Relaxed structures from a DFT study of CO on P's site in free-standing monolayer phosphorene

They can include metastable forms and reference structures, such as a clean host or a free molecule. Learned potentials proposed many of the starting structures, and made any amorphous part.

A slab (COP143, charge +1), relaxed in HSE06:
145
Lattice="19.7035 0 0 0 27.4992 0 0 0 18" pbc="T T F"
P 1.65 2.794 7.439
P 18.055 2.805 7.419
P 0.009 4.244 7.433
P 16.404 27.008 7.448
P 4.912 2.721 7.521
P 14.79 2.734 7.516
P 3.298 4.221 7.528
P 13.123 4.185 7.542
P 16.405 4.24 7.514
P 4.937 25.575 7.517
P 3.3 27.054 7.478
P 6.555 27.081 7.533
P 8.202 2.696 7.552
P 11.495 2.697 7.555
P 6.569 4.178 7.553
P 9.848 4.165 7.56
P 1.65 7.316 7.575
P 4.931 7.3 7.585
P 8.211 7.289 7.586
P 11.491 7.292 7.584
P 14.772 7.302 7.58
P 18.055 7.315 7.57
P 0.002 8.77 7.566
P 3.294 8.773 7.582
P 6.575 8.765 7.595
P 9.85 8.762 7.599
P 13.128 8.768 7.594
P 16.41 8.776 7.579
P 1.643 11.883 7.618
P 4.929 11.876 7.62
P 8.212 11.874 7.621
P 11.493 11.874 7.621
P 14.775 11.877 7.62
P 18.059 11.883 7.618
P -0.001 13.344 7.623
P 3.288 13.344 7.624
P 6.572 13.344 7.626
P 9.852 13.344 7.627
P 13.133 13.346 7.627
P 16.416 13.347 7.625
P 1.64 16.449 7.631
P 4.929 16.442 7.625
P 8.211 16.443 7.625
P 11.496 16.447 7.627
P 14.777 16.448 7.632
P 18.059 16.45 7.636
P -0.002 17.912 7.628
P 3.286 17.908 7.619
P 6.569 17.912 7.615
P 9.852 17.914 7.617
P 13.137 17.918 7.621
P 16.418 17.917 7.628
P 1.639 21.008 7.575
P 4.933 21.018 7.575
P 8.216 21.023 7.583
P 11.492 21.019 7.589
P 14.786 21.033 7.608
P 18.05 21.026 7.604
P 0 22.476 7.581
P 3.281 22.472 7.562
P 6.573 22.492 7.564
P 9.855 22.496 7.574
P 13.133 22.49 7.58
P 16.423 22.509 7.625
P 1.618 25.635 7.566
P 8.212 25.625 7.556
P 11.495 25.62 7.578
P 14.756 25.555 7.614
P 9.856 27.095 7.565
P 13.155 27.073 7.563
P 18.081 25.601 7.685
P 19.693 27.046 7.802
C 0.021 0.807 9.018
P 16.483 0.477 9.42
P 3.224 0.386 9.528
P 1.475 1.751 9.463
P 18.291 1.81 9.451
P 6.517 0.413 9.612
P 9.848 0.414 9.642
P 13.172 0.421 9.633
P 4.857 1.888 9.594
P 8.182 1.876 9.629
P 11.508 1.883 9.636
P 14.806 1.936 9.602
P 0 4.991 9.553
P 3.28 5.004 9.621
P 6.562 4.98 9.64
P 9.851 4.974 9.644
P 13.14 4.982 9.629
P 16.424 5.002 9.612
P 1.632 6.455 9.639
P 18.072 6.458 9.634
P 3.285 23.322 9.631
P 6.568 23.33 9.636
P 9.846 23.335 9.647
P 4.922 24.794 9.611
P 8.205 24.806 9.635
P 8.209 6.446 9.657
P 11.492 6.447 9.654
P 4.93 6.463 9.657
P 14.774 6.464 9.65
P 0 9.573 9.656
P 3.287 9.575 9.669
P 6.57 9.57 9.681
P 9.852 9.568 9.683
P 13.133 9.57 9.68
P 16.417 9.572 9.668
P 1.642 11.036 9.688
P 4.929 11.041 9.693
P 8.211 11.041 9.695
P 11.492 11.041 9.695
P 14.775 11.041 9.692
P 18.061 11.036 9.687
P 0 14.16 9.705
P 3.287 14.16 9.705
P 6.571 14.158 9.707
P 9.853 14.161 9.707
P 13.134 14.159 9.708
P 16.417 14.159 9.707
P 1.643 15.624 9.71
P 4.929 15.628 9.707
P 8.211 15.631 9.707
P 11.494 15.632 9.708
P 14.776 15.63 9.712
P 18.06 15.625 9.713
P 0.003 18.756 9.7
P 3.289 18.753 9.689
P 6.57 18.754 9.685
P 9.85 18.751 9.689
P 13.133 18.754 9.694
P 16.416 18.752 9.703
P 1.647 20.217 9.663
P 4.928 20.223 9.663
P 8.211 20.224 9.67
P 11.49 20.222 9.677
P 14.775 20.223 9.691
P 18.06 20.217 9.686
P 0.01 23.296 9.657
P 13.124 23.308 9.655
P 16.415 23.314 9.717
P 1.639 24.77 9.659
P 11.496 24.795 9.656
P 14.76 24.786 9.72
P 18.08 24.766 9.784
O 16.499 27.053 10.581

A slab (COP143, net moment 1 μB), relaxed in HSE06:
145
Lattice="19.7035 0 0 0 27.4992 0 0 0 18" pbc="T T F"
P 1.649 2.797 7.434
P 18.065 2.769 7.524
P 1.613 25.63 7.527
P 4.946 25.587 7.52
P 14.761 25.582 7.506
P 18.086 25.63 7.512
P 3.294 27.055 7.485
P 13.148 27.087 7.544
P 16.404 27.054 7.454
P 4.908 2.72 7.586
P 8.21 2.699 7.62
P 11.506 2.701 7.619
P 14.805 2.722 7.59
P 3.304 4.227 7.635
P 6.57 4.17 7.637
P 9.857 4.165 7.642
P 13.145 4.173 7.636
P 16.42 4.215 7.62
P 19.695 4.231 7.602
P 18.055 7.31 7.647
P 0.001 17.91 7.647
P 3.285 17.911 7.647
P 6.568 17.912 7.649
P 13.136 17.913 7.649
P 16.419 17.911 7.647
P 1.641 21.025 7.595
P 4.925 21.029 7.6
P 8.212 21.024 7.602
P 11.492 21.022 7.601
P 14.78 21.027 7.598
P 18.065 21.023 7.594
P 0 22.494 7.574
P 3.28 22.495 7.576
P 6.571 22.494 7.581
P 9.853 22.495 7.581
P 13.133 22.492 7.576
P 16.425 22.492 7.572
P 8.215 25.632 7.564
P 11.493 25.631 7.56
P 6.563 27.09 7.554
P 9.854 27.104 7.579
P 19.699 27.115 7.592
P 1.645 7.283 7.684
P 4.928 7.291 7.671
P 8.209 7.284 7.678
P 11.493 7.285 7.677
P 14.776 7.297 7.667
P 0.01 8.76 7.671
P 3.282 8.755 7.686
P 6.57 8.757 7.689
P 9.85 8.752 7.691
P 13.129 8.759 7.683
P 16.41 8.775 7.665
P 1.644 11.867 7.69
P 4.927 11.865 7.694
P 8.21 11.866 7.697
P 11.492 11.868 7.695
P 14.774 11.87 7.691
P 18.061 11.869 7.687
P 0.002 13.335 7.686
P 3.286 13.334 7.689
P 6.568 13.334 7.693
P 9.85 13.337 7.694
P 13.132 13.338 7.691
P 16.418 13.336 7.686
P 1.643 16.443 7.664
P 4.927 16.443 7.666
P 8.209 16.444 7.668
P 11.494 16.444 7.668
P 14.777 16.443 7.665
P 18.062 16.443 7.663
P 9.851 17.912 7.651
C 19.694 0.713 8.992
P 1.472 1.672 9.357
P 16.499 0.327 9.523
P 18.26 1.687 9.509
P 3.239 0.322 9.565
P 6.527 0.391 9.642
P 13.194 0.385 9.634
P 14.874 1.838 9.639
P 4.855 1.851 9.642
P 6.566 23.342 9.646
P 9.854 23.343 9.648
P 13.142 23.342 9.64
P 3.273 23.354 9.639
P 16.432 23.358 9.633
P 19.7 23.359 9.636
P 1.634 24.829 9.617
P 4.924 24.812 9.612
P 8.21 24.81 9.641
P 11.499 24.81 9.638
P 14.782 24.814 9.603
P 18.068 24.835 9.608
P 9.86 0.389 9.668
P 11.529 1.847 9.68
P 8.194 1.851 9.684
P 3.282 4.966 9.746
P 6.559 4.969 9.725
P 9.854 4.965 9.727
P 13.148 4.973 9.722
P 16.433 4.996 9.711
P 19.682 4.974 9.725
P 4.921 6.445 9.737
P 8.208 6.431 9.744
P 11.497 6.434 9.743
P 14.781 6.453 9.736
P 18.069 6.47 9.709
P 1.642 15.638 9.748
P 18.062 15.638 9.748
P 0 18.766 9.711
P 3.284 18.765 9.712
P 6.566 18.767 9.713
P 9.852 18.764 9.716
P 13.138 18.767 9.713
P 16.42 18.765 9.711
P 1.642 20.235 9.684
P 4.924 20.236 9.689
P 8.21 20.234 9.692
P 11.494 20.234 9.692
P 14.781 20.236 9.688
P 18.062 20.234 9.684
P 1.633 6.435 9.755
P -0.001 9.57 9.755
P 3.284 9.57 9.767
P 6.568 9.57 9.77
P 9.852 9.571 9.77
P 13.135 9.573 9.764
P 16.418 9.574 9.751
P 1.641 11.039 9.766
P 4.925 11.04 9.771
P 8.21 11.041 9.773
P 11.493 11.042 9.771
P 14.777 11.043 9.766
P 18.062 11.04 9.761
P 0 14.169 9.758
P 3.284 14.169 9.762
P 6.567 14.17 9.765
P 9.851 14.172 9.766
P 13.135 14.171 9.763
P 16.42 14.169 9.759
P 4.925 15.64 9.751
P 8.208 15.641 9.753
P 11.494 15.642 9.754
P 14.778 15.64 9.75
O 1.388 2.523 10.566

A slab (COP143, net moment 1 μB), relaxed in HSE06:
145
Lattice="19.7035 0 0 0 27.4992 0 0 0 18" pbc="T T F"
P 1.65 2.749 7.414
P 18.053 2.76 7.418
P 0.006 4.211 7.419
P 16.415 27.005 7.447
P 4.908 2.706 7.491
P 8.203 2.687 7.524
P 11.496 2.691 7.528
P 14.789 2.724 7.49
P 3.292 4.202 7.48
P 6.565 4.16 7.509
P 9.848 4.154 7.519
P 13.125 4.176 7.502
P 16.412 4.216 7.478
P 1.646 7.295 7.486
P 4.927 7.286 7.498
P 8.209 7.279 7.502
P 11.491 7.281 7.502
P 14.775 7.288 7.502
P 18.059 7.296 7.488
P 9.849 8.75 7.498
P 0.001 8.761 7.478
P 3.29 8.761 7.486
P 6.571 8.752 7.496
P 13.131 8.753 7.497
P 16.414 8.761 7.487
P 1.642 11.876 7.49
P 4.927 11.873 7.491
P 8.211 11.872 7.492
P 11.494 11.873 7.493
P 14.777 11.874 7.494
P 18.061 11.876 7.491
P 0 13.344 7.494
P 3.286 13.343 7.493
P 6.569 13.342 7.494
P 9.852 13.342 7.494
P 13.135 13.343 7.496
P 16.418 13.345 7.496
P 1.641 16.462 7.513
P 4.927 16.458 7.508
P 8.211 16.459 7.508
P 11.498 16.462 7.511
P 14.781 16.464 7.517
P 18.061 16.464 7.519
P -0.001 17.932 7.529
P 3.285 17.928 7.52
P 6.569 17.928 7.515
P 9.853 17.928 7.518
P 13.139 17.933 7.524
P 16.421 17.935 7.532
P 1.64 21.03 7.539
P 4.925 21.041 7.533
P 8.214 21.038 7.533
P 11.495 21.032 7.538
P 3.277 22.503 7.541
P 6.572 22.507 7.535
P 9.857 22.506 7.539
P 13.137 22.503 7.549
P 4.937 25.579 7.5
P 8.215 25.627 7.542
P 3.291 27.048 7.453
P 6.557 27.079 7.517
P 18.054 21.049 7.567
P 14.795 21.054 7.564
P 0.002 22.503 7.554
P 16.428 22.533 7.603
P 1.607 25.629 7.552
P 11.5 25.623 7.566
P 14.761 25.564 7.605
P 9.859 27.094 7.553
P 13.158 27.074 7.554
P 18.1 25.608 7.656
P 19.696 27.106 7.66
C 0.024 0.766 9.005
P 16.489 0.474 9.421
P 1.473 1.748 9.438
P 3.222 0.373 9.504
P 18.305 1.786 9.452
P 0.002 4.99 9.517
P 6.519 0.416 9.591
P 9.849 0.421 9.627
P 13.174 0.429 9.619
P 4.85 1.879 9.564
P 8.182 1.879 9.605
P 11.509 1.889 9.613
P 14.808 1.939 9.577
P 3.277 5 9.564
P 6.56 4.992 9.583
P 9.849 4.991 9.589
P 13.139 4.998 9.578
P 16.426 5.007 9.563
P 1.634 6.465 9.559
P 4.922 6.468 9.577
P 8.205 6.459 9.581
P 11.492 6.462 9.581
P 14.779 6.472 9.581
P 18.074 6.467 9.56
P 0.001 9.58 9.557
P 3.285 9.581 9.563
P 6.568 9.581 9.57
P 9.851 9.58 9.572
P 13.134 9.581 9.572
P 16.42 9.581 9.564
P 1.642 11.048 9.565
P 4.927 11.05 9.568
P 8.21 11.05 9.569
P 11.492 11.05 9.571
P 14.777 11.049 9.57
P 18.063 11.048 9.566
P 0.001 14.156 9.575
P 3.285 14.157 9.573
P 6.569 14.156 9.574
P 9.853 14.158 9.574
P 13.135 14.157 9.577
P 16.42 14.156 9.577
P 1.643 15.624 9.584
P 4.927 15.625 9.581
P 8.21 15.626 9.581
P 11.495 15.627 9.583
P 14.778 15.625 9.588
P 18.062 15.624 9.589
P 0.004 18.737 9.613
P 3.289 18.737 9.602
P 6.569 18.74 9.597
P 9.851 18.736 9.601
P 13.136 18.739 9.607
P 16.42 18.737 9.618
P 1.647 20.205 9.613
P 4.928 20.209 9.606
P 8.211 20.207 9.606
P 11.492 20.206 9.612
P 14.778 20.208 9.632
P 18.065 20.205 9.635
P 0.015 23.31 9.634
P 3.284 23.332 9.616
P 6.567 23.331 9.611
P 9.848 23.328 9.618
P 13.129 23.304 9.629
P 1.64 24.799 9.634
P 4.925 24.8 9.593
P 8.209 24.8 9.617
P 11.498 24.787 9.638
P 16.425 23.327 9.699
P 14.761 24.786 9.706
P 18.088 24.79 9.744
O 16.461 27.052 10.586

A slab (COP143, charge -1), relaxed in r2SCAN+rVV10:
145
Lattice="19.7268 0 0 0 27.5215 0 0 0 18" pbc="T T F"
P 1.657 2.771 7.443
P 18.07 2.749 7.491
P 16.446 27.059 7.539
P 4.907 2.716 7.59
P 8.217 2.697 7.624
P 11.513 2.698 7.617
P 14.821 2.722 7.573
P 3.303 4.223 7.617
P 6.572 4.164 7.631
P 9.864 4.164 7.629
P 13.156 4.167 7.615
P 16.435 4.221 7.565
P 19.719 4.201 7.602
P 14.793 7.31 7.643
P 18.08 7.315 7.619
P 4.942 25.594 7.598
P 8.221 25.639 7.64
P 11.513 25.637 7.638
P 14.795 25.593 7.599
P 1.578 25.659 7.607
P 18.144 25.654 7.617
P 3.284 27.057 7.554
P 6.565 27.094 7.605
P 9.868 27.105 7.63
P 13.173 27.089 7.597
P 19.721 27.204 7.585
P 1.64 7.281 7.669
P 4.929 7.299 7.664
P 8.214 7.301 7.663
P 11.504 7.303 7.656
P 0.011 8.767 7.679
P 3.277 8.757 7.693
P 6.57 8.771 7.689
P 9.858 8.769 7.684
P 13.146 8.775 7.676
P 16.434 8.784 7.662
P 1.643 11.883 7.72
P 4.928 11.884 7.723
P 8.217 11.889 7.723
P 11.504 11.891 7.718
P 14.793 11.89 7.714
P 18.083 11.885 7.713
P 0.001 13.354 7.735
P 3.285 13.353 7.739
P 6.57 13.354 7.738
P 9.86 13.359 7.735
P 13.149 13.359 7.732
P 16.44 13.356 7.731
P 1.643 16.468 7.747
P 4.929 16.467 7.748
P 8.216 16.467 7.748
P 11.508 16.468 7.746
P 14.796 16.468 7.745
P 18.083 16.468 7.745
P 0 17.937 7.741
P 3.286 17.937 7.743
P 6.572 17.936 7.743
P 9.862 17.935 7.744
P 13.152 17.936 7.74
P 16.44 17.937 7.74
P 8.221 21.039 7.714
P 11.508 21.039 7.713
P 18.087 21.049 7.712
P 1.64 21.051 7.711
P 4.925 21.051 7.715
P 14.803 21.051 7.714
P -0.001 22.523 7.683
P 3.281 22.522 7.687
P 6.578 22.509 7.687
P 9.864 22.509 7.686
P 13.151 22.51 7.688
P 16.447 22.522 7.686
C 19.72 0.716 9.072
P 1.437 1.67 9.388
P 18.302 1.731 9.499
P 3.233 0.34 9.624
P 16.537 0.374 9.594
P 14.898 1.872 9.65
P 6.528 0.416 9.686
P 9.872 0.408 9.713
P 13.217 0.419 9.676
P 4.848 1.867 9.666
P 8.203 1.867 9.706
P 11.541 1.869 9.698
P 19.699 4.948 9.739
P 3.28 4.954 9.742
P 6.564 4.976 9.724
P 9.864 4.977 9.72
P 13.161 4.98 9.707
P 16.452 4.983 9.678
P 4.916 6.442 9.737
P 8.214 6.44 9.737
P 11.512 6.443 9.73
P 14.805 6.449 9.717
P 18.089 6.456 9.69
P 4.93 24.846 9.71
P 8.218 24.84 9.738
P 11.514 24.84 9.737
P 14.802 24.846 9.714
P 1.629 24.88 9.714
P 18.094 24.878 9.725
P 1.624 6.418 9.752
P 3.283 9.561 9.792
P 6.574 9.568 9.787
P 9.862 9.571 9.782
P 13.149 9.57 9.776
P 16.437 9.564 9.77
P 19.723 9.56 9.785
P 1.639 11.032 9.801
P 4.926 11.034 9.802
P 8.217 11.04 9.801
P 11.505 11.041 9.796
P 14.795 11.037 9.791
P 18.082 11.033 9.792
P -0.002 14.167 9.831
P 3.285 14.168 9.833
P 6.572 14.169 9.832
P 9.862 14.171 9.828
P 13.151 14.169 9.827
P 16.439 14.167 9.827
P 1.641 15.639 9.835
P 4.929 15.64 9.836
P 8.216 15.64 9.835
P 11.507 15.641 9.833
P 14.796 15.639 9.832
P 18.082 15.639 9.833
P 0 18.779 9.824
P 3.284 18.779 9.825
P 6.572 18.777 9.825
P 9.863 18.771 9.827
P 13.155 18.776 9.823
P 16.441 18.777 9.824
P 4.928 20.249 9.813
P 8.22 20.243 9.813
P 11.507 20.242 9.812
P 14.798 20.249 9.812
P 1.642 20.252 9.811
P 18.083 20.25 9.812
P 0 23.396 9.753
P 3.269 23.399 9.754
P 6.571 23.372 9.757
P 9.866 23.374 9.758
P 13.16 23.372 9.758
P 16.457 23.394 9.757
O 1.42 2.597 10.557

A slab (COP143, charge -1), relaxed in r2SCAN+rVV10:
145
Lattice="19.7268 0 0 0 27.5215 0 0 0 18" pbc="T T F"
P 1.658 2.734 7.423
P 18.061 2.742 7.446
P 16.448 27.016 7.446
P 4.91 2.718 7.498
P 8.215 2.698 7.538
P 11.509 2.705 7.539
P 14.808 2.743 7.487
P 0.001 4.189 7.474
P 3.288 4.21 7.486
P 6.571 4.168 7.531
P 9.859 4.167 7.541
P 13.139 4.193 7.517
P 16.438 4.227 7.479
P 1.643 7.308 7.533
P 18.086 7.311 7.535
P 3.286 27.054 7.496
P 6.564 27.085 7.546
P 4.93 7.305 7.559
P 8.217 7.306 7.564
P 11.504 7.31 7.562
P 14.794 7.309 7.56
P 0.002 8.781 7.572
P 3.288 8.776 7.576
P 6.573 8.774 7.586
P 9.859 8.777 7.586
P 13.15 8.778 7.583
P 16.439 8.778 7.573
P 1.644 11.893 7.62
P 4.931 11.892 7.624
P 8.22 11.894 7.627
P 11.508 11.895 7.626
P 14.797 11.894 7.624
P 18.084 11.894 7.62
P 0.001 13.363 7.643
P 3.288 13.362 7.643
P 6.575 13.362 7.645
P 9.864 13.364 7.644
P 13.154 13.363 7.644
P 16.441 13.363 7.643
P 0.006 22.52 7.638
P 3.283 22.517 7.636
P 6.582 22.508 7.634
P 9.871 22.503 7.632
P 13.154 22.502 7.635
P 1.588 25.648 7.587
P 4.939 25.59 7.552
P 8.225 25.635 7.59
P 11.518 25.632 7.606
P 14.791 25.58 7.64
P 9.873 27.1 7.579
P 13.179 27.084 7.568
P 0.001 27.182 7.582
P 1.643 16.475 7.67
P 4.932 16.47 7.669
P 8.221 16.468 7.669
P 11.514 16.472 7.67
P 14.802 16.476 7.674
P 18.085 16.477 7.674
P 0.001 17.946 7.674
P 3.29 17.941 7.671
P 6.577 17.937 7.669
P 9.866 17.936 7.671
P 13.157 17.943 7.673
P 16.443 17.947 7.679
P 1.644 21.043 7.658
P 4.929 21.05 7.657
P 8.224 21.038 7.654
P 11.512 21.03 7.655
P 14.821 21.063 7.68
P 18.078 21.066 7.682
P 16.45 22.55 7.692
P 18.154 25.636 7.656
C 0.025 0.709 9.052
P 16.526 0.468 9.428
P 1.437 1.726 9.446
P 3.215 0.383 9.546
P 18.367 1.737 9.483
P 6.524 0.43 9.618
P 13.203 0.441 9.633
P 4.847 1.883 9.581
P 8.196 1.883 9.626
P 11.53 1.892 9.63
P 14.842 1.945 9.576
P 0.001 4.964 9.593
P 3.274 4.977 9.597
P 6.566 4.983 9.623
P 9.861 4.987 9.629
P 13.155 4.992 9.612
P 16.448 4.985 9.588
P 1.633 6.445 9.611
P 4.919 6.448 9.636
P 18.096 6.447 9.61
P 8.212 6.451 9.639
P 11.506 6.456 9.637
P 14.803 6.457 9.636
P 9.867 0.427 9.652
P 0 9.566 9.68
P 3.285 9.566 9.681
P 6.575 9.572 9.685
P 9.863 9.574 9.685
P 13.151 9.573 9.682
P 16.442 9.567 9.677
P 1.643 11.038 9.698
P 4.927 11.038 9.701
P 8.218 11.043 9.704
P 11.507 11.043 9.703
P 14.799 11.038 9.7
P 18.085 11.037 9.697
P 0.002 14.164 9.742
P 3.287 14.165 9.741
P 6.576 14.164 9.742
P 9.866 14.167 9.74
P 13.154 14.165 9.742
P 16.442 14.165 9.742
P 8.223 20.234 9.75
P 13.156 23.344 9.708
P 0.014 23.369 9.712
P 3.281 23.383 9.71
P 6.576 23.367 9.706
P 9.867 23.365 9.706
P 4.933 24.838 9.666
P 8.223 24.834 9.687
P 11.52 24.822 9.7
P 1.64 24.859 9.692
P 1.644 15.636 9.754
P 4.932 15.635 9.753
P 8.22 15.635 9.753
P 11.511 15.636 9.754
P 14.799 15.635 9.757
P 18.086 15.636 9.757
P 0.004 18.772 9.764
P 3.291 18.769 9.758
P 6.576 18.767 9.755
P 9.866 18.762 9.758
P 13.157 18.768 9.762
P 16.445 18.771 9.77
P 1.649 20.242 9.756
P 4.934 20.24 9.752
P 11.509 20.233 9.752
P 14.799 20.241 9.772
P 18.089 20.244 9.774
P 16.459 23.394 9.782
P 14.781 24.837 9.767
P 18.119 24.867 9.772
O 16.421 27.037 10.577

A slab (COP143, charge -1), relaxed in HSE06:
145
Lattice="19.7035 0 0 0 27.4992 0 0 0 18" pbc="T T F"
P 1.658 2.774 7.446
P 14.804 2.72 7.548
P 18.05 2.747 7.465
P 16.416 4.217 7.543
P 4.937 25.579 7.544
P 3.28 27.039 7.507
P 16.426 27.039 7.497
P 19.696 27.188 7.539
P 4.903 2.718 7.569
P 8.208 2.697 7.602
P 11.5 2.697 7.593
P 3.302 4.225 7.599
P 6.565 4.163 7.613
P 9.853 4.161 7.61
P 13.141 4.165 7.593
P 19.696 4.2 7.585
P 1.64 7.27 7.64
P 4.926 7.29 7.636
P 8.206 7.292 7.638
P 11.491 7.294 7.631
P 14.775 7.3 7.615
P 18.059 7.304 7.59
P 0.012 8.755 7.642
P 13.131 8.765 7.643
P 16.415 8.773 7.628
P 1.638 21.038 7.631
P 4.92 21.036 7.636
P 8.212 21.024 7.64
P 11.495 21.024 7.642
P 14.785 21.036 7.64
P 18.065 21.037 7.635
P -0.001 22.511 7.612
P 3.279 22.507 7.613
P 6.572 22.494 7.617
P 9.854 22.493 7.62
P 13.135 22.494 7.621
P 16.426 22.507 7.617
P 1.576 25.642 7.553
P 8.213 25.622 7.589
P 11.5 25.62 7.59
P 14.777 25.575 7.551
P 18.123 25.636 7.569
P 6.558 27.077 7.562
P 9.857 27.088 7.59
P 13.157 27.071 7.558
P 3.276 8.746 7.657
P 6.565 8.761 7.655
P 9.848 8.759 7.653
P 1.642 11.867 7.665
P 4.924 11.868 7.67
P 8.209 11.873 7.672
P 11.492 11.876 7.669
P 14.775 11.874 7.663
P 18.062 11.87 7.659
P 0.002 13.337 7.671
P 3.283 13.336 7.675
P 6.565 13.338 7.678
P 9.85 13.343 7.677
P 13.134 13.343 7.674
P 16.42 13.339 7.67
P 1.642 16.451 7.667
P 4.925 16.451 7.671
P 8.209 16.45 7.675
P 11.495 16.451 7.675
P 14.779 16.452 7.671
P 18.062 16.452 7.668
P 0 17.92 7.658
P 3.284 17.92 7.66
P 6.567 17.919 7.664
P 9.851 17.918 7.669
P 13.137 17.92 7.665
P 16.42 17.921 7.661
C 19.697 0.714 9.024
P 1.432 1.657 9.369
P 16.519 0.366 9.547
P 18.281 1.724 9.455
P 3.23 0.328 9.574
P 6.522 0.406 9.638
P 13.203 0.411 9.629
P 4.844 1.854 9.627
P 14.881 1.862 9.609
P 16.432 4.982 9.643
P 4.924 24.819 9.639
P 14.784 24.817 9.649
P 1.629 24.852 9.642
P 9.861 0.4 9.667
P 8.193 1.857 9.667
P 11.528 1.86 9.66
P 19.676 4.949 9.705
P 3.282 4.959 9.71
P 6.558 4.977 9.694
P 9.854 4.975 9.688
P 13.147 4.977 9.673
P 1.623 6.419 9.713
P 4.915 6.446 9.702
P 8.207 6.439 9.702
P 11.5 6.44 9.694
P 14.787 6.447 9.68
P 18.067 6.455 9.653
P 3.28 9.56 9.738
P 6.567 9.568 9.737
P 9.851 9.57 9.734
P 13.135 9.569 9.727
P 16.419 9.562 9.718
P 19.701 9.558 9.729
P 1.638 11.029 9.737
P 4.921 11.032 9.742
P 8.209 11.039 9.744
P 11.494 11.039 9.74
P 14.78 11.035 9.732
P 18.062 11.03 9.73
P 0 14.161 9.748
P 16.421 14.161 9.748
P 1.64 15.631 9.746
P 4.923 15.632 9.75
P 14.78 15.631 9.749
P 18.063 15.631 9.746
P 0.001 18.763 9.728
P 3.281 18.762 9.73
P 6.564 18.76 9.734
P 9.852 18.754 9.739
P 13.141 18.759 9.735
P 16.424 18.76 9.732
P 1.641 20.234 9.716
P 4.923 20.231 9.72
P 8.21 20.224 9.725
P 11.494 20.224 9.726
P 14.782 20.23 9.724
P 18.064 20.232 9.719
P 6.562 23.346 9.679
P 9.854 23.347 9.684
P 13.145 23.345 9.685
P 0.002 23.368 9.676
P 3.266 23.372 9.672
P 16.438 23.365 9.681
P 8.208 24.811 9.67
P 11.5 24.811 9.672
P 18.072 24.848 9.66
P 3.282 14.162 9.751
P 6.565 14.162 9.754
P 9.851 14.165 9.754
P 13.137 14.163 9.752
P 8.207 15.632 9.753
P 11.495 15.633 9.753
O 1.415 2.552 10.554

A slab (COP143, charge -2, net moment 1 μB), relaxed in r2SCAN+rVV10:
145
Lattice="19.7268 0 0 0 27.5215 0 0 0 18" pbc="T T F"
P 1.658 2.77 7.439
P 18.067 2.75 7.476
P 16.431 4.22 7.547
P 4.946 25.607 7.537
P 14.79 25.605 7.539
P 3.288 27.07 7.517
P 16.441 27.07 7.5
P 4.913 2.719 7.569
P 8.22 2.7 7.599
P 11.51 2.701 7.592
P 14.815 2.725 7.553
P 3.306 4.222 7.594
P 6.576 4.165 7.609
P 9.864 4.167 7.605
P 13.151 4.17 7.592
P 19.719 4.199 7.582
P 1.642 7.277 7.629
P 4.934 7.294 7.625
P 8.218 7.296 7.621
P 11.502 7.297 7.615
P 14.787 7.305 7.604
P 18.078 7.308 7.584
P 0.009 8.76 7.625
P 3.282 8.751 7.637
P 6.575 8.765 7.631
P 9.859 8.764 7.626
P 13.142 8.769 7.619
P 16.43 8.776 7.607
P 1.645 11.876 7.628
P 4.933 11.877 7.63
P 8.221 11.882 7.628
P 11.502 11.883 7.624
P 14.788 11.883 7.622
P 18.081 11.879 7.622
P 0 13.345 7.626
P 3.289 13.345 7.629
P 6.575 13.347 7.627
P 16.435 13.348 7.623
P 9.861 13.353 7.623
P 13.145 13.352 7.622
P 1.645 16.467 7.616
P 4.934 16.466 7.616
P 8.22 16.465 7.615
P 11.505 16.465 7.615
P 14.791 16.467 7.615
P 18.081 16.467 7.616
P -0.001 17.935 7.61
P 3.29 17.935 7.611
P 6.578 17.934 7.61
P 9.863 17.934 7.61
P 13.147 17.935 7.609
P 16.436 17.935 7.61
P 8.224 21.045 7.596
P 11.506 21.046 7.596
P 1.642 21.06 7.596
P 4.929 21.059 7.598
P 14.798 21.059 7.599
P 18.084 21.058 7.598
P -0.002 22.531 7.586
P 3.285 22.529 7.589
P 6.583 22.516 7.587
P 9.865 22.516 7.585
P 13.146 22.517 7.588
P 16.443 22.529 7.589
P 8.224 25.648 7.577
P 11.51 25.647 7.576
P 1.58 25.673 7.551
P 18.142 25.668 7.559
P 6.569 27.104 7.562
P 9.868 27.116 7.585
P 13.168 27.099 7.554
P 19.72 27.217 7.55
C 19.719 0.711 9.051
P 1.436 1.661 9.381
P 18.299 1.724 9.48
P 3.239 0.333 9.597
P 13.212 0.412 9.649
P 16.532 0.367 9.566
P 4.854 1.861 9.647
P 14.892 1.864 9.631
P 4.935 24.829 9.644
P 14.797 24.829 9.65
P 1.632 24.863 9.647
P 6.533 0.41 9.659
P 9.872 0.401 9.687
P 8.205 1.861 9.687
P 11.538 1.862 9.68
P 3.285 4.966 9.717
P 6.569 4.987 9.707
P 9.865 4.987 9.704
P 13.157 4.99 9.69
P 16.447 4.993 9.659
P 19.699 4.96 9.714
P 1.627 6.428 9.72
P 4.922 6.454 9.71
P 8.217 6.451 9.712
P 11.509 6.454 9.707
P 14.8 6.459 9.692
P 18.086 6.465 9.664
P 3.287 9.58 9.729
P 6.578 9.586 9.728
P 9.862 9.589 9.727
P 13.145 9.588 9.719
P 16.433 9.582 9.709
P 19.723 9.579 9.722
P 1.641 11.049 9.722
P 18.079 11.05 9.714
P 4.931 11.051 9.726
P 8.22 11.058 9.729
P 11.503 11.059 9.725
P 14.791 11.054 9.717
P -0.002 14.178 9.717
P 3.289 14.179 9.72
P 6.577 14.179 9.723
P 9.862 14.181 9.724
P 13.147 14.179 9.721
P 16.435 14.178 9.716
P 1.643 15.646 9.712
P 4.933 15.647 9.716
P 8.219 15.649 9.72
P 11.505 15.649 9.72
P 14.792 15.647 9.714
P 18.08 15.646 9.711
P 0 18.773 9.698
P 3.288 18.772 9.701
P 6.576 18.77 9.705
P 9.863 18.763 9.71
P 13.151 18.769 9.705
P 16.437 18.771 9.701
P 1.644 20.242 9.692
P 4.933 20.24 9.696
P 8.222 20.234 9.701
P 11.505 20.234 9.701
P 14.794 20.24 9.697
P 18.081 20.241 9.694
P 0 23.381 9.668
P 3.273 23.383 9.669
P 6.575 23.356 9.676
P 9.865 23.357 9.68
P 13.156 23.356 9.679
P 16.453 23.378 9.673
P 8.22 24.823 9.675
P 11.511 24.823 9.675
P 18.092 24.861 9.657
O 1.415 2.573 10.561
